Relaxed crystal structures

Tb2NiRh2 (Cmce), relaxed in r2SCAN:
{"group": "Cmce", "cell": {"a": 5.647, "b": 9.166, "c": 7.276}, "sites": [["Tb", "8f", 0, 0.1606, 0.399], ["Ni", "4a", 0, 0, 0], ["Rh", "8e", 0.25, 0.4, 0.25]]}

Ba2NiRh (R3m), relaxed in r2SCAN:
{"group": "R3m", "cell": {"a": 4.29, "c": 25.686}, "sites": [["Ba", "3a", 0, 0, 0], ["Ba", "3a", 0, 0, 0.1589], ["Ni", "3a", 0, 0, 0.4127], ["Rh", "3a", 0, 0, 0.7462]]}

ZrNi2Rh (P4/mmm), relaxed in r2SCAN:
{"group": "P4/mmm", "cell": {"a": 3.771, "c": 3.851}, "sites": [["Zr", "1a", 0, 0, 0], ["Ni", "2e", 0, 0.5, 0.5], ["Rh", "1c", 0.5, 0.5, 0]]}

YNiRh2B (P4/mmm), relaxed in r2SCAN:
{"group": "P4/mmm", "cell": {"a": 4.18, "c": 3.974}, "sites": [["Y", "1a", 0, 0, 0], ["Ni", "1c", 0.5, 0.5, 0], ["Rh", "2e", 0, 0.5, 0.5], ["B", "1d", 0.5, 0.5, 0.5]]}

Mg4NiRh3 (R-3m), relaxed in r2SCAN:
{"group": "R-3m", "cell": {"a": 4.342, "c": 21.281}, "sites": [["Mg", "6c", 0, 0, 0.1251], ["Mg", "6c", 0, 0, 0.3751], ["Ni", "3a", 0, 0, 0], ["Rh", "3b", 0, 0, 0.5], ["Rh", "6c", 0, 0, 0.2522]]}

ZrNi2Rh (Cmcm), relaxed in r2SCAN:
{"group": "Cmcm", "cell": {"a": 5.377, "b": 9.41, "c": 4.345}, "sites": [["Zr", "4c", 0, 0.3346, 0.25], ["Rh", "4c", 0, 0.841, 0.25], ["Ni", "8g", 0.2362, 0.0763, 0.25]]}
